Relaxed surfaces of Zr (P63/mmc)

Miller indices refer to the conventional cell with roughly a = 3.2 Å, c = 5.1 Å. A slab's termination, or an adsorbate's site, needn't be the most stable one. Unless it was free, the lattice is the bulk crystal's, which may come from another functional.

A (10-11) slab with OH added as an adsorbate (HOZr16), relaxed in RPBE with the first 8 atoms held:
18
Lattice="1.6301 5.922 0 -6.5203 0 0 0 0 22.8592" pbc="T T F"
Zr -3.26 2.439 6.37
Zr 0 2.439 6.37
Zr -4.89 5.142 6.76
Zr -1.63 5.142 6.76
Zr -4.89 1.201 8.693
Zr -1.63 1.201 8.693
Zr -3.26 3.937 9.099
Zr 0 3.937 9.099
Zr -1.641 5.717 11.276
Zr -4.881 5.775 11.286
Zr -4.89 2.606 11.604
Zr -1.633 2.517 11.696
Zr -3.3 4.49 13.561
Zr 0.042 4.515 13.588
Zr -3.317 1.348 13.99
Zr 0.035 1.386 14.025
O -1.652 0.441 15.162
H -1.661 0.192 16.103

A (10-11) slab with OH added as an adsorbate (HOZr16), relaxed in RPBE with the first 8 atoms held:
18
Lattice="1.6301 5.922 0 -6.5203 0 0 0 0 22.8592" pbc="T T F"
Zr -3.26 2.439 6.37
Zr 0 2.439 6.37
Zr -4.89 5.142 6.76
Zr -1.63 5.142 6.76
Zr -4.89 1.201 8.693
Zr -1.63 1.201 8.693
Zr -3.26 3.937 9.099
Zr 0 3.937 9.099
Zr -4.889 5.723 11.226
Zr -1.636 5.757 11.332
Zr -4.879 2.58 11.612
Zr -1.628 2.597 11.694
Zr -3.258 4.531 13.714
Zr 0.003 4.51 13.67
Zr 0.045 1.321 13.855
Zr -3.302 1.285 14.079
O -1.599 5.181 15.155
H -1.581 5.024 16.112

A (11-20) slab with OH added as an adsorbate (HOZr24), relaxed in RPBE with the first 12 atoms held:
26
Lattice="5.2056 5.6468 0 -5.2056 5.6468 0 0 0 23.1504" pbc="T T F"
Zr 1.301 1.759 6.4
Zr -1.301 3.888 6.4
Zr 1.301 7.405 6.4
Zr -1.301 9.535 6.4
Zr -3.904 4.735 7.908
Zr 1.301 4.735 7.908
Zr -1.301 6.559 7.908
Zr 3.904 6.559 7.908
Zr 1.301 1.861 9.514
Zr -1.301 3.786 9.514
Zr 1.301 7.508 9.514
Zr -1.301 9.432 9.514
Zr -3.879 4.689 11.141
Zr 1.307 4.691 11.123
Zr -1.305 6.604 11.133
Zr 3.881 6.599 11.145
Zr 1.302 1.918 12.72
Zr -1.268 3.745 12.737
Zr -1.298 9.371 12.695
Zr 1.305 7.552 12.781
Zr 1.348 4.589 14.223
Zr -1.31 6.731 14.229
Zr -3.748 4.703 14.38
Zr 3.899 6.601 14.382
O -0.061 11.043 15.794
H -0.637 10.287 16.024

A (11-20) slab with OH added as an adsorbate (HOZr24), relaxed in RPBE with the first 12 atoms held:
26
Lattice="5.2056 5.6468 0 -5.2056 5.6468 0 0 0 23.1504" pbc="T T F"
Zr 1.301 1.759 6.4
Zr -1.301 3.888 6.4
Zr 1.301 7.405 6.4
Zr -1.301 9.535 6.4
Zr -3.904 4.735 7.908
Zr 1.301 4.735 7.908
Zr -1.301 6.559 7.908
Zr 3.904 6.559 7.908
Zr 1.301 1.861 9.514
Zr -1.301 3.786 9.514
Zr 1.301 7.508 9.514
Zr -1.301 9.432 9.514
Zr 1.301 4.672 11.134
Zr 3.899 6.647 11.104
Zr -3.893 4.678 11.16
Zr -1.298 6.568 11.173
Zr -1.278 9.36 12.576
Zr 1.272 1.917 12.756
Zr 1.302 7.522 12.785
Zr -1.284 3.817 12.868
Zr 1.622 4.564 14.236
Zr 3.905 6.596 14.185
Zr -4.057 4.531 14.313
Zr -1.392 6.943 14.331
O -1.99 4.944 15.05
H -1.458 4.319 15.587

A (11-20) slab with OH added as an adsorbate (HOZr24), relaxed in RPBE with the first 12 atoms held:
26
Lattice="5.2056 5.6468 0 -5.2056 5.6468 0 0 0 23.1504" pbc="T T F"
Zr 1.301 1.759 6.4
Zr -1.301 3.888 6.4
Zr 1.301 7.405 6.4
Zr -1.301 9.535 6.4
Zr -3.904 4.735 7.908
Zr 1.301 4.735 7.908
Zr -1.301 6.559 7.908
Zr 3.904 6.559 7.908
Zr 1.301 1.861 9.514
Zr -1.301 3.786 9.514
Zr 1.301 7.508 9.514
Zr -1.301 9.432 9.514
Zr -3.905 4.675 11.134
Zr 1.302 4.674 11.134
Zr -1.301 6.599 11.146
Zr 3.904 6.622 11.132
Zr 1.307 1.882 12.745
Zr 1.296 7.529 12.744
Zr -1.301 9.412 12.735
Zr -1.303 3.754 12.756
Zr -3.935 4.559 14.241
Zr 1.333 4.561 14.241
Zr 3.904 6.707 14.237
Zr -1.304 6.719 14.536
O -1.308 6.964 16.488
H -1.306 7.636 17.182

A (11-22) slab with OH added as an adsorbate (HOZr28), relaxed in RPBE with the first 16 atoms held:
30
Lattice="5.6468 6.1422 0 -5.6468 6.1422 0 0 0 23.2891" pbc="T T F"
Zr 0.974 2.355 6.443
Zr -3.797 5.427 6.443
Zr 1.85 5.427 6.443
Zr 0.974 8.498 6.443
Zr -0.859 4.549 7.645
Zr -1.964 7.62 7.645
Zr 3.682 7.62 7.645
Zr -0.859 10.692 7.645
Zr 1.913 3.827 8.982
Zr -4.736 6.898 8.982
Zr 0.91 6.898 8.982
Zr 1.913 9.969 8.982
Zr -0.986 2.919 10.395
Zr -1.838 5.99 10.395
Zr 3.809 5.99 10.395
Zr -0.986 9.061 10.395
Zr 0.912 5.069 11.829
Zr 1.888 8.147 11.787
Zr 0.927 11.254 11.814
Zr -3.736 8.161 11.857
Zr -0.877 1.335 13.111
Zr -1.978 4.347 13.145
Zr 3.726 4.4 13.134
Zr -0.868 7.376 13.147
Zr 1.855 6.569 14.347
Zr 0.978 9.589 14.338
Zr 1.024 3.471 14.499
Zr -3.873 6.587 14.472
O 1.69 2.024 15.993
H -3.128 8.385 16.457

A (11-22) slab with OH added as an adsorbate (HOZr28), relaxed in RPBE with the first 16 atoms held:
30
Lattice="5.6468 6.1422 0 -5.6468 6.1422 0 0 0 23.2891" pbc="T T F"
Zr 0.974 2.355 6.443
Zr -3.797 5.427 6.443
Zr 1.85 5.427 6.443
Zr 0.974 8.498 6.443
Zr -0.859 4.549 7.645
Zr -1.964 7.62 7.645
Zr 3.682 7.62 7.645
Zr -0.859 10.692 7.645
Zr 1.913 3.827 8.982
Zr -4.736 6.898 8.982
Zr 0.91 6.898 8.982
Zr 1.913 9.969 8.982
Zr -0.986 2.919 10.395
Zr -1.838 5.99 10.395
Zr 3.809 5.99 10.395
Zr -0.986 9.061 10.395
Zr 0.928 5.08 11.824
Zr 1.891 8.158 11.786
Zr 0.931 11.241 11.814
Zr -3.737 8.16 11.888
Zr -0.909 1.32 13.079
Zr -1.952 4.345 13.138
Zr 3.716 4.413 13.144
Zr -0.863 7.379 13.141
Zr 1.012 9.612 14.342
Zr 1.86 6.591 14.355
Zr 1.003 3.494 14.469
Zr -3.82 6.556 14.474
O 1.469 1.971 15.974
H 0.909 1.841 16.757

A (10-11) slab with O added as an adsorbate (OZr16), relaxed in RPBE with the first 8 atoms held:
17
Lattice="1.6301 5.922 0 -6.5203 0 0 0 0 22.8592" pbc="T T F"
Zr -3.26 2.439 6.37
Zr 0 2.439 6.37
Zr -4.89 5.142 6.76
Zr -1.63 5.142 6.76
Zr -4.89 1.201 8.693
Zr -1.63 1.201 8.693
Zr -3.26 3.937 9.099
Zr 0 3.937 9.099
Zr -4.884 5.73 11.28
Zr -1.64 5.749 11.276
Zr -1.628 2.588 11.608
Zr -4.888 2.563 11.668
Zr -0.032 4.48 13.545
Zr -3.231 4.511 13.681
Zr -3.267 1.285 14.049
Zr 0.011 1.301 14.027
O -4.902 0.37 14.91

A (10-11) slab with O added as an adsorbate (OZr16), relaxed in RPBE with the first 8 atoms held:
17
Lattice="1.6301 5.922 0 -6.5203 0 0 0 0 22.8592" pbc="T T F"
Zr -3.26 2.439 6.37
Zr 0 2.439 6.37
Zr -4.89 5.142 6.76
Zr -1.63 5.142 6.76
Zr -4.89 1.201 8.693
Zr -1.63 1.201 8.693
Zr -3.26 3.937 9.099
Zr 0 3.937 9.099
Zr -4.905 5.753 11.243
Zr -1.623 5.777 11.27
Zr -4.893 2.573 11.642
Zr -1.624 2.572 11.657
Zr 0.039 4.44 13.643
Zr -3.309 4.482 13.616
Zr -3.243 1.332 14.009
Zr 0 1.275 13.994
O -4.889 2.858 14.106

A (11-20) slab with O added as an adsorbate (OZr24), relaxed in RPBE with the first 12 atoms held:
25
Lattice="5.2056 5.6468 0 -5.2056 5.6468 0 0 0 23.1504" pbc="T T F"
Zr 1.301 1.759 6.4
Zr -1.301 3.888 6.4
Zr 1.301 7.405 6.4
Zr -1.301 9.535 6.4
Zr -3.904 4.735 7.908
Zr 1.301 4.735 7.908
Zr -1.301 6.559 7.908
Zr 3.904 6.559 7.908
Zr 1.301 1.861 9.514
Zr -1.301 3.786 9.514
Zr 1.301 7.508 9.514
Zr -1.301 9.432 9.514
Zr 1.302 4.677 11.136
Zr 3.9 6.636 11.116
Zr -3.897 4.681 11.154
Zr -1.299 6.568 11.179
Zr -1.277 9.385 12.595
Zr 1.265 1.931 12.746
Zr 1.301 7.539 12.767
Zr -1.301 3.836 12.913
Zr 3.879 6.632 14.203
Zr -3.961 4.59 14.32
Zr 1.611 4.579 14.263
Zr -1.433 6.849 14.324
O -1.947 4.916 14.76

A (11-20) slab with O added as an adsorbate (OZr24), relaxed in RPBE with the first 12 atoms held:
25
Lattice="5.2056 5.6468 0 -5.2056 5.6468 0 0 0 23.1504" pbc="T T F"
Zr 1.301 1.759 6.4
Zr -1.301 3.888 6.4
Zr 1.301 7.405 6.4
Zr -1.301 9.535 6.4
Zr -3.904 4.735 7.908
Zr 1.301 4.735 7.908
Zr -1.301 6.559 7.908
Zr 3.904 6.559 7.908
Zr 1.301 1.861 9.514
Zr -1.301 3.786 9.514
Zr 1.301 7.508 9.514
Zr -1.301 9.432 9.514
Zr -3.892 4.676 11.144
Zr 1.321 4.679 11.119
Zr -1.321 6.615 11.12
Zr 3.892 6.618 11.143
Zr 1.252 1.921 12.738
Zr -1.253 9.373 12.738
Zr -1.268 3.852 12.837
Zr 1.267 7.441 12.837
O -2.603 2.823 14.338
Zr 1.403 4.528 14.252
Zr -3.759 4.612 14.309
Zr 3.758 6.682 14.309
Zr -1.404 6.766 14.252

A (11-22) slab with O added as an adsorbate (OZr28), relaxed in RPBE with the first 16 atoms held:
29
Lattice="5.6468 6.1422 0 -5.6468 6.1422 0 0 0 23.2891" pbc="T T F"
Zr 0.974 2.355 6.443
Zr -3.797 5.427 6.443
Zr 1.85 5.427 6.443
Zr 0.974 8.498 6.443
Zr -0.859 4.549 7.645
Zr -1.964 7.62 7.645
Zr 3.682 7.62 7.645
Zr -0.859 10.692 7.645
Zr 1.913 3.827 8.982
Zr -4.736 6.898 8.982
Zr 0.91 6.898 8.982
Zr 1.913 9.969 8.982
Zr -0.986 2.919 10.395
Zr -1.838 5.99 10.395
Zr 3.809 5.99 10.395
Zr -0.986 9.061 10.395
Zr 0.941 5.086 11.788
Zr -3.696 8.124 11.814
Zr 1.874 8.13 11.813
Zr 0.897 11.194 11.823
Zr -1.916 4.406 13.026
Zr -0.925 1.278 13.091
Zr 3.747 4.303 13.31
Zr -0.845 7.438 13.31
Zr 0.871 3.465 14.3
Zr -3.878 6.504 14.325
Zr 1.9 6.501 14.351
Zr 1.153 9.572 14.441
O -0.838 9.158 14.572

A (11-22) slab with O added as an adsorbate (OZr28), relaxed in RPBE with the first 16 atoms held:
29
Lattice="5.6468 6.1422 0 -5.6468 6.1422 0 0 0 23.2891" pbc="T T F"
Zr 0.974 2.355 6.443
Zr -3.797 5.427 6.443
Zr 1.85 5.427 6.443
Zr 0.974 8.498 6.443
Zr -0.859 4.549 7.645
Zr -1.964 7.62 7.645
Zr 3.682 7.62 7.645
Zr -0.859 10.692 7.645
Zr 1.913 3.827 8.982
Zr -4.736 6.898 8.982
Zr 0.91 6.898 8.982
Zr 1.913 9.969 8.982
Zr -0.986 2.919 10.395
Zr -1.838 5.99 10.395
Zr 3.809 5.99 10.395
Zr -0.986 9.061 10.395
Zr 0.932 5.122 11.759
Zr -3.749 8.162 11.786
Zr 1.901 8.167 11.772
Zr 0.838 11.282 11.897
Zr -1.974 4.296 13.039
Zr -0.827 7.384 13.09
Zr 3.612 4.346 13.18
Zr -0.952 1.224 13.394
Zr 1.777 6.579 14.348
Zr 0.775 3.538 14.373
Zr -3.72 6.581 14.442
Zr 1.024 9.602 14.351
O 0.4 1.614 15.103

A (11-22) slab with O added as an adsorbate (OZr28), relaxed in RPBE with the first 16 atoms held:
29
Lattice="5.6468 6.1422 0 -5.6468 6.1422 0 0 0 23.2891" pbc="T T F"
Zr 0.974 2.355 6.443
Zr -3.797 5.427 6.443
Zr 1.85 5.427 6.443
Zr 0.974 8.498 6.443
Zr -0.859 4.549 7.645
Zr -1.964 7.62 7.645
Zr 3.682 7.62 7.645
Zr -0.859 10.692 7.645
Zr 1.913 3.827 8.982
Zr -4.736 6.898 8.982
Zr 0.91 6.898 8.982
Zr 1.913 9.969 8.982
Zr -0.986 2.919 10.395
Zr -1.838 5.99 10.395
Zr 3.809 5.99 10.395
Zr -0.986 9.061 10.395
Zr 0.892 5.071 11.818
Zr -3.76 8.101 11.791
Zr 1.929 8.147 11.8
Zr 0.914 11.189 11.834
Zr 3.649 4.396 13.078
Zr -0.903 7.46 13.144
Zr -0.895 1.291 13.229
Zr -1.905 4.271 13.233
O 2.82 8.409 13.995
Zr 1.107 3.357 14.339
Zr -3.767 6.483 14.366
Zr 1.762 6.532 14.389
Zr 0.981 9.576 14.367

A (10-11) slab with S added as an adsorbate (SZr16), relaxed in RPBE with the first 8 atoms held:
17
Lattice="1.6301 5.922 0 -6.5203 0 0 0 0 22.8592" pbc="T T F"
Zr -3.26 2.439 6.37
Zr 0 2.439 6.37
Zr -4.89 5.142 6.76
Zr -1.63 5.142 6.76
Zr -4.89 1.201 8.693
Zr -1.63 1.201 8.693
Zr -3.26 3.937 9.099
Zr 0 3.937 9.099
Zr -4.91 5.766 11.185
Zr -1.626 5.833 11.188
Zr -1.627 2.615 11.648
Zr -4.89 2.549 11.734
Zr -0.081 4.537 13.596
Zr -3.212 4.629 13.578
Zr -0.055 1.247 13.986
Zr -3.13 1.301 14.046
S -4.872 3.024 14.806

A (10-11) slab with S added as an adsorbate (SZr16), relaxed in RPBE with the first 8 atoms held:
17
Lattice="1.6301 5.922 0 -6.5203 0 0 0 0 22.8592" pbc="T T F"
Zr -3.26 2.439 6.37
Zr 0 2.439 6.37
Zr -4.89 5.142 6.76
Zr -1.63 5.142 6.76
Zr -4.89 1.201 8.693
Zr -1.63 1.201 8.693
Zr -3.26 3.937 9.099
Zr 0 3.937 9.099
Zr -1.62 5.761 11.244
Zr -4.89 5.73 11.273
Zr -1.631 2.6 11.6
Zr -4.905 2.546 11.694
Zr -3.194 4.476 13.595
Zr -0.05 4.503 13.557
Zr -3.239 1.325 14.044
Zr -0.089 1.344 14.023
S -4.959 0.279 15.58

A (11-20) slab with S added as an adsorbate (SZr24), relaxed in RPBE with the first 12 atoms held:
25
Lattice="5.2056 5.6468 0 -5.2056 5.6468 0 0 0 23.1504" pbc="T T F"
Zr 1.301 1.759 6.4
Zr -1.301 3.888 6.4
Zr 1.301 7.405 6.4
Zr -1.301 9.535 6.4
Zr -3.904 4.735 7.908
Zr 1.301 4.735 7.908
Zr -1.301 6.559 7.908
Zr 3.904 6.559 7.908
Zr 1.301 1.861 9.514
Zr -1.301 3.786 9.514
Zr 1.301 7.508 9.514
Zr -1.301 9.432 9.514
Zr -3.908 4.675 11.138
Zr 1.306 4.675 11.138
Zr -1.301 6.611 11.11
Zr 3.904 6.611 11.195
Zr -1.302 3.81 12.662
Zr 1.308 1.887 12.769
Zr 1.294 7.533 12.769
Zr -1.302 9.389 12.761
Zr -3.913 4.554 14.325
Zr 1.31 4.554 14.325
Zr -1.302 6.679 14.261
Zr -1.302 1.432 14.405
S 3.904 4.695 15.268

A (11-20) slab with S added as an adsorbate (SZr24), relaxed in RPBE with the first 12 atoms held:
25
Lattice="5.2056 5.6468 0 -5.2056 5.6468 0 0 0 23.1504" pbc="T T F"
Zr 1.301 1.759 6.4
Zr -1.301 3.888 6.4
Zr 1.301 7.405 6.4
Zr -1.301 9.535 6.4
Zr -3.904 4.735 7.908
Zr 1.301 4.735 7.908
Zr -1.301 6.559 7.908
Zr 3.904 6.559 7.908
Zr 1.301 1.861 9.514
Zr -1.301 3.786 9.514
Zr 1.301 7.508 9.514
Zr -1.301 9.432 9.514
Zr 1.316 4.648 11.143
Zr -3.893 4.714 11.137
Zr -1.316 6.645 11.143
Zr 3.893 6.58 11.137
Zr -1.267 3.689 12.656
Zr 1.267 7.604 12.656
Zr 1.273 1.814 12.924
Zr -1.273 9.48 12.924
Zr -3.749 4.465 14.228
Zr 3.749 6.829 14.228
Zr 1.373 4.848 14.263
Zr -1.373 6.445 14.263
S 2.603 2.823 15.081

A (11-20) slab (Zr24), relaxed in RPBE with the first 12 atoms held:
24
Lattice="5.2056 5.6468 0 -5.2056 5.6468 0 0 0 23.1504" pbc="T T F"
Zr 1.301 1.759 6.4
Zr -1.301 3.888 6.4
Zr 1.301 7.405 6.4
Zr -1.301 9.535 6.4
Zr -3.904 4.735 7.908
Zr 1.301 4.735 7.908
Zr -1.301 6.559 7.908
Zr 3.904 6.559 7.908
Zr 1.301 1.861 9.514
Zr -1.301 3.786 9.514
Zr 1.301 7.508 9.514
Zr -1.301 9.432 9.514
Zr -3.905 4.684 11.138
Zr 1.302 4.684 11.138
Zr -1.301 6.609 11.137
Zr 3.904 6.609 11.139
Zr 1.301 1.909 12.744
Zr -1.302 3.738 12.746
Zr 1.302 7.556 12.744
Zr -1.302 9.383 12.745
Zr -3.904 4.581 14.253
Zr 1.301 4.581 14.253
Zr -1.302 6.711 14.252
Zr 3.904 6.709 14.253

A (11-22) slab with S added as an adsorbate (SZr28), relaxed in RPBE with the first 16 atoms held:
29
Lattice="5.6468 6.1422 0 -5.6468 6.1422 0 0 0 23.2891" pbc="T T F"
Zr 0.974 2.355 6.443
Zr -3.797 5.427 6.443
Zr 1.85 5.427 6.443
Zr 0.974 8.498 6.443
Zr -0.859 4.549 7.645
Zr -1.964 7.62 7.645
Zr 3.682 7.62 7.645
Zr -0.859 10.692 7.645
Zr 1.913 3.827 8.982
Zr -4.736 6.898 8.982
Zr 0.91 6.898 8.982
Zr 1.913 9.969 8.982
Zr -0.986 2.919 10.395
Zr -1.838 5.99 10.395
Zr 3.809 5.99 10.395
Zr -0.986 9.061 10.395
Zr 0.933 4.985 11.804
Zr -3.771 8.016 11.85
Zr 1.912 8.056 11.767
Zr 0.878 11.103 11.915
Zr 3.75 4.348 13.141
Zr -0.857 7.5 13.113
Zr -1.004 1.257 13.207
Zr -1.834 4.6 13.151
Zr 1.017 3.326 14.45
Zr 1.709 6.338 14.359
Zr -3.892 6.454 14.387
Zr 1.641 9.278 14.458
S -1.43 2.991 15.21

A (11-22) slab with S added as an adsorbate (SZr28), relaxed in RPBE with the first 16 atoms held:
29
Lattice="5.6468 6.1422 0 -5.6468 6.1422 0 0 0 23.2891" pbc="T T F"
Zr 0.974 2.355 6.443
Zr -3.797 5.427 6.443
Zr 1.85 5.427 6.443
Zr 0.974 8.498 6.443
Zr -0.859 4.549 7.645
Zr -1.964 7.62 7.645
Zr 3.682 7.62 7.645
Zr -0.859 10.692 7.645
Zr 1.913 3.827 8.982
Zr -4.736 6.898 8.982
Zr 0.91 6.898 8.982
Zr 1.913 9.969 8.982
Zr -0.986 2.919 10.395
Zr -1.838 5.99 10.395
Zr 3.809 5.99 10.395
Zr -0.986 9.061 10.395
Zr 0.965 5.091 11.726
Zr 1.917 8.136 11.795
Zr 0.875 11.221 11.825
Zr -3.747 8.159 11.859
Zr -2.017 4.272 13.116
Zr -0.856 7.487 13.114
Zr -0.886 1.232 13.162
Zr 3.617 4.375 13.183
Zr 0.946 9.659 14.343
Zr 0.765 3.59 14.37
Zr -3.667 6.514 14.414
Zr 1.637 6.559 14.429
S -0.919 5.681 15.124

A (11-22) slab with S added as an adsorbate (SZr28), relaxed in RPBE with the first 16 atoms held:
29
Lattice="5.6468 6.1422 0 -5.6468 6.1422 0 0 0 23.2891" pbc="T T F"
Zr 0.974 2.355 6.443
Zr -3.797 5.427 6.443
Zr 1.85 5.427 6.443
Zr 0.974 8.498 6.443
Zr -0.859 4.549 7.645
Zr -1.964 7.62 7.645
Zr 3.682 7.62 7.645
Zr -0.859 10.692 7.645
Zr 1.913 3.827 8.982
Zr -4.736 6.898 8.982
Zr 0.91 6.898 8.982
Zr 1.913 9.969 8.982
Zr -0.986 2.919 10.395
Zr -1.838 5.99 10.395
Zr 3.809 5.99 10.395
Zr -0.986 9.061 10.395
Zr 0.937 5.109 11.773
Zr -3.781 8.149 11.846
Zr 1.915 8.147 11.77
Zr 0.869 11.234 11.848
Zr -1.973 4.296 13.046
Zr 3.651 4.352 13.149
Zr -0.815 7.384 13.116
Zr -0.895 1.259 13.31
Zr 1.002 9.598 14.333
Zr 0.842 3.53 14.396
Zr -3.705 6.534 14.445
Zr 1.825 6.58 14.354
S 0.169 1.512 15.804

A (11-22) slab (Zr28), relaxed in RPBE with the first 16 atoms held:
28
Lattice="5.6468 6.1422 0 -5.6468 6.1422 0 0 0 23.2891" pbc="T T F"
Zr 0.974 2.355 6.443
Zr -3.797 5.427 6.443
Zr 1.85 5.427 6.443
Zr 0.974 8.498 6.443
Zr -0.859 4.549 7.645
Zr -1.964 7.62 7.645
Zr 3.682 7.62 7.645
Zr -0.859 10.692 7.645
Zr 1.913 3.827 8.982
Zr -4.736 6.898 8.982
Zr 0.91 6.898 8.982
Zr 1.913 9.969 8.982
Zr -0.986 2.919 10.395
Zr -1.838 5.99 10.395
Zr 3.809 5.99 10.395
Zr -0.986 9.061 10.395
Zr 0.899 5.075 11.813
Zr -3.728 8.145 11.813
Zr 1.919 8.146 11.813
Zr 0.9 11.217 11.814
Zr -0.852 1.29 13.147
Zr -1.978 4.364 13.146
Zr 3.671 4.361 13.147
Zr -0.853 7.431 13.145
Zr 0.97 3.478 14.354
Zr -3.802 6.55 14.357
Zr 1.845 6.549 14.355
Zr 0.972 9.618 14.354

A (10-11) slab with CO added as an adsorbate (COZr16), relaxed in RPBE with the first 8 atoms held:
18
Lattice="1.6301 5.922 0 -6.5203 0 0 0 0 22.8592" pbc="T T F"
Zr -3.26 2.439 6.37
Zr 0 2.439 6.37
Zr -4.89 5.142 6.76
Zr -1.63 5.142 6.76
Zr -4.89 1.201 8.693
Zr -1.63 1.201 8.693
Zr -3.26 3.937 9.099
Zr 0 3.937 9.099
Zr -4.907 5.79 11.23
Zr -1.626 5.778 11.185
Zr -4.917 2.555 11.671
Zr -1.62 2.57 11.706
Zr -3.239 4.415 13.589
Zr -0.095 4.442 13.742
Zr -3.317 1.206 14.009
Zr -0.059 1.275 14.108
C -1.752 2.828 14.223
O -0.625 2.981 15.192

A (11-20) slab with CO added as an adsorbate (COZr24), relaxed in RPBE with the first 12 atoms held:
26
Lattice="5.2056 5.6468 0 -5.2056 5.6468 0 0 0 23.1504" pbc="T T F"
Zr 1.301 1.759 6.4
Zr -1.301 3.888 6.4
Zr 1.301 7.405 6.4
Zr -1.301 9.535 6.4
Zr -3.904 4.735 7.908
Zr 1.301 4.735 7.908
Zr -1.301 6.559 7.908
Zr 3.904 6.559 7.908
Zr 1.301 1.861 9.514
Zr -1.301 3.786 9.514
Zr 1.301 7.508 9.514
Zr -1.301 9.432 9.514
Zr -3.939 4.645 11.13
Zr 1.341 4.67 11.139
Zr -1.304 6.652 11.103
Zr 3.898 6.547 11.241
Zr -1.283 3.818 12.502
Zr 1.288 1.782 12.828
Zr 1.289 7.45 12.819
Zr -1.299 9.41 12.753
Zr -3.674 4.443 14.334
Zr -1.285 6.675 14.334
Zr 0.982 4.441 14.443
Zr -1.257 2.011 14.714
C -1.322 4.396 14.789
O -0.508 3.63 15.808

A (11-20) slab with CO added as an adsorbate (COZr24), relaxed in RPBE with the first 12 atoms held:
26
Lattice="5.2056 5.6468 0 -5.2056 5.6468 0 0 0 23.1504" pbc="T T F"
Zr 1.301 1.759 6.4
Zr -1.301 3.888 6.4
Zr 1.301 7.405 6.4
Zr -1.301 9.535 6.4
Zr -3.904 4.735 7.908
Zr 1.301 4.735 7.908
Zr -1.301 6.559 7.908
Zr 3.904 6.559 7.908
Zr 1.301 1.861 9.514
Zr -1.301 3.786 9.514
Zr 1.301 7.508 9.514
Zr -1.301 9.432 9.514
Zr -3.92 4.654 11.129
Zr -1.287 6.632 11.11
Zr 1.297 4.671 11.162
Zr 3.896 6.629 11.183
Zr 1.353 1.759 12.657
Zr -1.362 3.846 12.705
Zr 1.32 7.448 12.76
Zr -1.325 9.436 12.794
Zr -1.427 6.686 14.341
Zr 1.201 4.309 14.373
Zr -3.979 4.551 14.418
Zr -0.997 1.225 14.458
C -3.83 6.631 14.901
O 0.876 2.277 15.184

A (11-22) slab with CO added as an adsorbate (COZr28), relaxed in RPBE with the first 16 atoms held:
30
Lattice="5.6468 6.1422 0 -5.6468 6.1422 0 0 0 23.2891" pbc="T T F"
Zr 0.974 2.355 6.443
Zr -3.797 5.427 6.443
Zr 1.85 5.427 6.443
Zr 0.974 8.498 6.443
Zr -0.859 4.549 7.645
Zr -1.964 7.62 7.645
Zr 3.682 7.62 7.645
Zr -0.859 10.692 7.645
Zr 1.913 3.827 8.982
Zr -4.736 6.898 8.982
Zr 0.91 6.898 8.982
Zr 1.913 9.969 8.982
Zr -0.986 2.919 10.395
Zr -1.838 5.99 10.395
Zr 3.809 5.99 10.395
Zr -0.986 9.061 10.395
Zr 0.931 11.209 11.734
Zr -3.736 8.159 11.812
Zr 1.892 8.161 11.785
Zr 0.879 5.105 11.923
Zr -0.828 1.25 13.049
Zr 3.709 4.41 13.08
Zr -1.993 4.276 13.235
Zr -0.959 7.399 13.262
C -0.132 5.391 14.126
Zr 0.858 9.663 14.346
Zr -3.927 6.414 14.362
Zr 1.793 6.601 14.448
Zr 1.055 3.449 14.454
O 0.535 5.231 15.467
